Relaxed surfaces of ZnSb2 (P43212)

Miller indices refer to the conventional cell with roughly a = 6.5 Å, c = 7.5 Å. A slab's termination, or an adsorbate's site, needn't be the most stable one. Unless it was free, the lattice is the bulk crystal's, which may come from another functional.

A (101) slab (24 Sb and 12 Zn atoms), relaxed in r2SCAN+rVV10 with the first 12 atoms held:
36
Lattice="6.5305 0 0 0 9.982 0 0 0 28.1982" pbc="T T F"
Zn 0.533 5.361 12.079
Sb 1.154 2.784 12.161
Sb 4.419 5.072 12.426
Zn 3.798 2.495 12.508
Sb 2.111 9.214 13.407
Zn 5.998 8.913 13.743
Sb 2.281 6.388 13.789
Sb 4.249 0.771 14.513
Sb 0.984 2.812 15.013
Sb 5.546 7.177 15.737
Zn 2.732 4.652 15.783
Sb 5.376 4.351 16.119
Sb 4.186 9.458 7.078
Sb 0.709 6.935 7.403
Sb 2.299 3.479 8.108
Zn 3.292 7.242 8.085
Zn 0.005 9.563 8.14
Sb 2.307 0.714 8.816
Zn 0.128 4.694 8.91
Sb 4.148 5.106 9.53
Sb 1.046 7.207 10.188
Sb 5.538 1.504 10.713
Zn 2.778 9.144 10.862
Sb 5.354 8.686 11.245
Zn 0.761 1.004 16.979
Sb 1.134 8.387 17.283
Sb 4.139 0.43 17.404
Zn 3.775 7.62 17.646
Sb 2.163 4.782 18.36
Zn 6.072 4.905 18.647
Sb 2.416 2.039 19.147
Sb 5.706 2.11 19.187
Sb 4.166 6.156 19.885
Sb 0.82 8.113 20.09
Zn 3.381 8.825 20.151
Sb 5.529 0.052 21.108

A (100) slab (16 Sb and 8 Zn atoms), relaxed in r2SCAN+rVV10:
24
Lattice="6.5305 0 0 0 7.5494 0 0 0 26.384" pbc="T T F"
Sb 5.567 3.746 6.942
Sb 1.022 5.797 7.094
Zn 3.347 4.849 7.89
Sb 5.513 2.004 9.186
Zn 2.966 1.567 9.35
Sb 0.938 7.492 9.383
Sb 4.322 5.732 10.367
Sb 2.181 3.826 10.592
Zn 6.05 3.827 11.016
Zn 0.542 0.031 12.058
Sb 4.456 7.533 12.587
Sb 2.33 1.883 12.716
Sb 5.595 3.779 13.668
Sb 1.19 5.678 13.797
Zn 3.807 5.631 14.326
Zn 2.785 1.835 15.368
Sb 5.446 1.836 15.792
Sb 1.056 7.479 16.017
Zn 6.232 4.095 17.034
Sb 4.203 5.719 17.001
Sb 2.248 3.658 17.198
Zn 0.082 0.813 18.494
Sb 4.287 7.414 19.29
Sb 2.301 1.916 19.442

A (101) slab (24 Sb and 12 Zn atoms), relaxed in r2SCAN+rVV10 with the first 14 atoms held:
36
Lattice="6.5305 0 0 0 9.982 0 0 0 28.5969" pbc="T T F"
Sb 4.249 0.771 11.579
Sb 0.984 2.812 12.079
Zn 2.732 4.652 12.849
Sb 5.546 7.177 12.803
Sb 5.376 4.351 13.185
Zn 0.533 1.089 14.084
Sb 1.154 8.493 14.166
Sb 4.419 0.8 14.431
Zn 3.798 8.204 14.513
Sb 2.111 4.942 15.412
Zn 5.998 4.64 15.748
Sb 2.281 2.116 15.794
Sb 4.249 6.481 16.518
Sb 0.984 8.522 17.018
Sb 0.731 7.115 6.897
Sb 5.539 1.53 7.757
Zn 2.747 8.236 8.11
Sb 5.365 8.694 8.299
Zn 0.515 5.457 8.941
Sb 1.106 2.819 9.2
Zn 3.795 2.484 9.525
Sb 4.572 4.985 10.163
Sb 2.111 9.2 10.535
Zn 6.006 8.938 10.824
Sb 2.186 6.365 10.886
Sb 5.452 2.928 17.711
Zn 2.74 0.355 17.773
Sb 5.376 0.092 18.062
Sb 1.307 4.308 18.434
Zn 0.53 6.808 19.072
Sb 4.371 6.473 19.397
Zn 3.78 3.835 19.656
Sb 2.1 0.599 20.297
Zn 6.012 1.056 20.487
Sb 2.274 7.763 20.84
Sb 3.996 2.177 21.7

A (201) slab (32 Sb and 16 Zn atoms), relaxed in r2SCAN+rVV10 with the first 24 atoms held:
48
Lattice="6.5305 0 0 0 16.4505 0 0 0 24.6466" pbc="T T F"
Sb 5.546 9.548 10.137
Zn 0.533 13.646 10.19
Sb 2.111 1.27 10.3
Sb 4.419 13.475 10.607
Zn 5.998 1.084 10.71
Sb 0.984 5.167 10.757
Sb 4.249 3.07 10.893
Zn 2.732 7.153 10.939
Sb 1.154 11.213 11.042
Sb 5.376 6.967 11.35
Zn 3.798 11.041 11.46
Sb 2.281 15.14 11.513
Sb 5.546 0.026 13.134
Zn 0.533 4.125 13.187
Sb 2.111 8.199 13.296
Sb 4.419 3.953 13.604
Zn 5.998 8.013 13.707
Sb 0.984 12.096 13.754
Sb 4.249 9.999 13.89
Zn 2.732 14.083 13.936
Sb 1.154 1.691 14.039
Sb 5.376 13.896 14.347
Zn 3.798 1.52 14.457
Sb 2.281 5.618 14.51
Sb 5.5 2.652 7.026
Sb 2.255 10.713 7.117
Sb 4.158 6.599 7.194
Sb 0.876 14.616 7.532
Sb 4.146 12.707 7.862
Sb 1.031 4.34 8.017
Zn 0.046 6.969 8.068
Zn 0.164 11.941 8.126
Sb 5.476 0.111 8.357
Zn 3.811 4.246 8.399
Zn 2.962 15.883 8.407
Sb 2.308 8.247 8.553
Sb 5.573 6.919 16.094
Zn 0.546 10.92 16.247
Zn 6.227 15.734 16.239
Sb 2.211 15.055 16.29
Zn 3.429 3.225 16.521
Zn 3.311 8.197 16.579
Sb 4.296 10.826 16.63
Sb 0.88 2.459 16.785
Sb 4.141 0.55 17.114
Sb 5.52 4.453 17.529
Sb 0.892 8.567 17.453
Sb 2.234 12.514 17.62

A (102) slab (32 Sb and 16 Zn atoms), relaxed in r2SCAN+rVV10 with the first 20 atoms held:
48
Lattice="6.5305 0 0 0 15.0859 0 0 0 26.2114" pbc="T T F"
Sb 1.154 0.854 10.972
Sb 2.111 12.177 10.986
Zn 3.798 0.468 11.205
Zn 5.998 11.782 11.205
Zn 0.533 3.317 11.738
Zn 2.732 7.088 11.738
Sb 4.419 2.93 11.971
Sb 5.376 6.693 11.957
Sb 5.546 9.489 12.521
Sb 4.249 13.269 12.535
Sb 2.281 3.727 13.69
Sb 0.984 15.033 13.676
Sb 1.154 10.286 14.24
Sb 2.111 6.523 14.254
Zn 5.998 6.128 14.473
Zn 3.798 9.9 14.473
Zn 2.732 1.434 15.006
Zn 0.533 12.748 15.006
Sb 5.376 1.039 15.225
Sb 4.419 12.362 15.239
Sb 0.689 11.255 6.837
Sb 2.327 2.585 7.5
Sb 0.82 6.408 7.709
Zn 0.626 9.059 8.296
Zn 2.682 12.009 8.317
Zn 0.162 3.69 8.461
Sb 2.436 15.024 8.451
Zn 3.315 6.317 8.572
Sb 5.307 12.185 8.722
Sb 5.314 15.076 8.955
Sb 4.186 3.875 9.212
Sb 4.588 8.466 9.291
Sb 1.019 5.617 10.427
Sb 2.185 9.38 10.509
Sb 5.451 3.836 15.702
Sb 4.284 7.599 15.784
Sb 1.322 4.75 16.92
Sb 0.92 9.341 16.999
Sb 2.049 13.226 17.256
Sb 2.041 1.031 17.489
Zn 0.05 6.899 17.64
Zn 3.427 9.526 17.751
Sb 5.702 13.278 17.761
Zn 5.947 1.208 17.894
Zn 3.891 4.157 17.915
Sb 4.085 6.808 18.502
Sb 5.592 10.632 18.711
Sb 3.954 1.961 19.374
